Relaxed structures: P63/mmc WS2(0001) on F-43m CdSe(111)A

7 cells of WS2(0001) on 4 of CdSe(111)A, with [41-50] along [10-1]; the film is strained by +3.1% and +3.1% in the plane and −0.9% along its normal. The learned potential PET-MAD placed the film on the substrate, for up to three pairs of terminations. DFT then relaxed up to 6 Å on each side of the interface, with the rest of the substrate held and the rest of the film rigid, and the same atoms of each slab alone.

The interface (28 Cd, 56 S, 28 Se and 28 W atoms), relaxed in r2SCAN+rVV10:
140
Lattice="8.6421 0 0 -4.3211 7.4843 0 0 0 61.44" pbc="T T F"
Se 4.333 2.441 6.863
Se -2.095 6.274 6.867
Se 2.122 6.269 6.867
Cd 4.337 0.007 7.935
Cd 2.609 3.998 7.961
Cd 6.061 3.998 7.954
Cd 4.332 6.992 7.955
Se 0.007 0.017 10.546
Se -2.147 3.741 10.548
Se 2.156 3.742 10.55
Se 4.327 0.004 10.591
Cd 2.181 1.246 11.439
Cd 6.475 1.244 11.437
Cd 0.003 5.009 11.438
Cd 4.327 4.996 11.452
Se 2.161 1.247 14.088
Se 6.482 1.247 14.088
Se 0 4.989 14.088
Se 4.321 4.989 14.088
Cd 0 2.495 14.97
Cd 4.321 2.495 14.97
Cd -2.16 6.237 14.97
Cd 2.16 6.237 14.97
Se 0 2.495 17.616
Se 4.321 2.495 17.616
Se -2.16 6.237 17.616
Se 2.16 6.237 17.616
Cd 0 0 18.498
Cd 4.321 0 18.498
Cd -2.16 3.742 18.498
Cd 2.161 3.742 18.498
Se 0 0 21.144
Se 4.321 0 21.144
Se -2.16 3.742 21.144
Se 2.161 3.742 21.144
Cd 2.161 1.247 22.026
Cd 6.482 1.247 22.026
Cd 0 4.989 22.026
Cd 4.321 4.989 22.026
Se 2.161 1.247 24.672
Se 6.482 1.247 24.672
Se 0 4.989 24.672
Se 4.321 4.989 24.672
Cd 2.162 6.237 25.44
Cd 4.322 2.494 25.451
Cd -2.158 6.236 25.451
Cd 0.003 2.493 25.817
Se 2.163 6.213 28.047
Se 4.326 2.507 28.061
Se -2.188 6.253 28.06
Cd 0.001 7.481 28.287
Se -0.014 2.5 28.661
Cd 2.334 3.827 29.271
Cd 6.303 3.865 29.27
Cd 4.293 7.288 29.271
Se 4.309 4.994 30.71
S 4.306 0.005 33.239
S 7.389 1.07 33.225
S 1.842 2.142 33.224
S 4.93 3.193 33.245
S -0.635 4.286 33.225
S 2.435 5.355 33.245
S -3.088 6.435 33.245
W 2.458 0.367 34.778
W 5.545 1.424 34.778
W -0.014 2.499 34.753
W 3.073 3.571 34.761
W -2.487 4.638 34.761
W 0.596 5.707 34.778
W 3.691 6.774 34.761
S 4.306 0.004 36.307
S 7.404 1.073 36.292
S 1.832 2.153 36.292
S 4.922 3.214 36.299
S -0.639 4.273 36.292
S 2.456 5.351 36.299
S -3.103 6.418 36.299
S 0.598 0.724 39.42
S 3.684 1.793 39.42
S 6.771 2.862 39.42
S 1.215 3.931 39.42
S 4.302 5.001 39.42
S -1.254 6.07 39.42
S 1.832 7.139 39.42
W 2.449 0.368 40.955
W 5.536 1.437 40.955
W -0.02 2.506 40.955
W 3.067 3.575 40.955
W -2.489 4.644 40.955
W 0.597 5.714 40.955
W 3.684 6.783 40.955
S 0.598 0.723 42.49
S 3.684 1.793 42.49
S 6.771 2.862 42.49
S 1.215 3.931 42.49
S 4.301 5 42.49
S -1.254 6.069 42.49
S 1.832 7.138 42.49
S 2.442 0.362 45.564
S 5.528 1.431 45.564
S -0.028 2.5 45.564
S 3.059 3.569 45.564
S -2.497 4.638 45.564
S 0.59 5.708 45.564
S 3.676 6.777 45.564
W 0.59 0.719 47.1
W 3.677 1.788 47.1
W 6.763 2.857 47.1
W 1.207 3.926 47.1
W 4.294 4.995 47.1
W -1.262 6.065 47.1
W 1.825 7.134 47.1
S 2.442 0.361 48.637
S 5.529 1.43 48.637
S -0.027 2.499 48.637
S 3.06 3.569 48.637
S -2.496 4.638 48.637
S 0.591 5.707 48.637
S 3.677 6.776 48.637
S 0.592 0.724 51.697
S 3.679 1.793 51.697
S 6.765 2.862 51.697
S 1.21 3.931 51.697
S 4.296 5.001 51.697
S -1.26 6.07 51.697
S 1.827 7.139 51.697
W 2.445 0.366 53.232
W 5.531 1.435 53.232
W -0.024 2.505 53.232
W 3.062 3.574 53.232
W -2.493 4.643 53.232
W 0.593 5.712 53.232
W 3.679 6.781 53.232
S 0.594 0.723 54.768
S 3.681 1.793 54.768
S 6.767 2.862 54.768
S 1.212 3.931 54.768
S 4.298 5 54.768
S -1.258 6.069 54.768
S 1.829 7.138 54.768

The strained slab of P63/mmc WS2(0001) alone (56 S and 28 W atoms), relaxed in r2SCAN+rVV10:
84
Lattice="8.6421 0 0 -4.3211 7.4843 0 0 0 34.56" pbc="T T F"
S 4.304 0.005 6.537
S 7.391 1.074 6.537
S 1.835 2.143 6.537
S 4.922 3.212 6.537
S -0.634 4.282 6.537
S 2.453 5.351 6.537
S -3.103 6.42 6.537
W 2.453 0.361 8.067
W 5.54 1.43 8.067
W -0.016 2.499 8.067
W 3.071 3.568 8.067
W -2.485 4.638 8.068
W 0.602 5.707 8.067
W 3.688 6.776 8.067
S 4.305 0.005 9.596
S 7.392 1.073 9.596
S 1.836 2.143 9.596
S 4.922 3.212 9.596
S -0.633 4.281 9.596
S 2.453 5.35 9.596
S -3.103 6.42 9.596
S 0.603 0.721 12.624
S 3.69 1.79 12.624
S 6.776 2.859 12.624
S 1.221 3.929 12.624
S 4.307 4.998 12.624
S -1.248 6.067 12.624
S 1.838 7.136 12.624
W 2.455 0.365 14.159
W 5.541 1.434 14.159
W -0.014 2.503 14.159
W 3.072 3.572 14.159
W -2.483 4.642 14.159
W 0.603 5.711 14.159
W 3.689 6.78 14.159
S 0.603 0.721 15.695
S 3.69 1.79 15.695
S 6.776 2.859 15.695
S 1.221 3.928 15.695
S 4.307 4.997 15.695
S -1.248 6.067 15.695
S 1.838 7.136 15.695
S 2.447 0.359 18.768
S 5.534 1.428 18.768
S -0.022 2.497 18.768
S 3.065 3.567 18.768
S -2.491 4.636 18.768
S 0.595 5.705 18.768
S 3.682 6.774 18.768
W 0.596 0.716 20.305
W 3.682 1.785 20.305
W 6.769 2.854 20.305
W 1.213 3.923 20.305
W 4.299 4.993 20.305
W -1.256 6.062 20.305
W 1.83 7.131 20.305
S 2.448 0.358 21.842
S 5.534 1.427 21.842
S -0.021 2.497 21.842
S 3.065 3.566 21.842
S -2.49 4.635 21.842
S 0.596 5.704 21.842
S 3.683 6.774 21.842
S 0.598 0.721 24.901
S 3.684 1.79 24.901
S 6.771 2.859 24.901
S 1.215 3.929 24.901
S 4.302 4.998 24.901
S -1.254 6.067 24.901
S 1.833 7.136 24.901
W 2.45 0.363 26.437
W 5.537 1.433 26.437
W -0.019 2.502 26.437
W 3.068 3.571 26.437
W -2.488 4.64 26.437
W 0.599 5.709 26.437
W 3.685 6.778 26.437
S 0.6 0.721 27.973
S 3.686 1.79 27.973
S 6.773 2.859 27.973
S 1.217 3.928 27.973
S 4.304 4.997 27.973
S -1.252 6.066 27.973
S 1.834 7.136 27.973
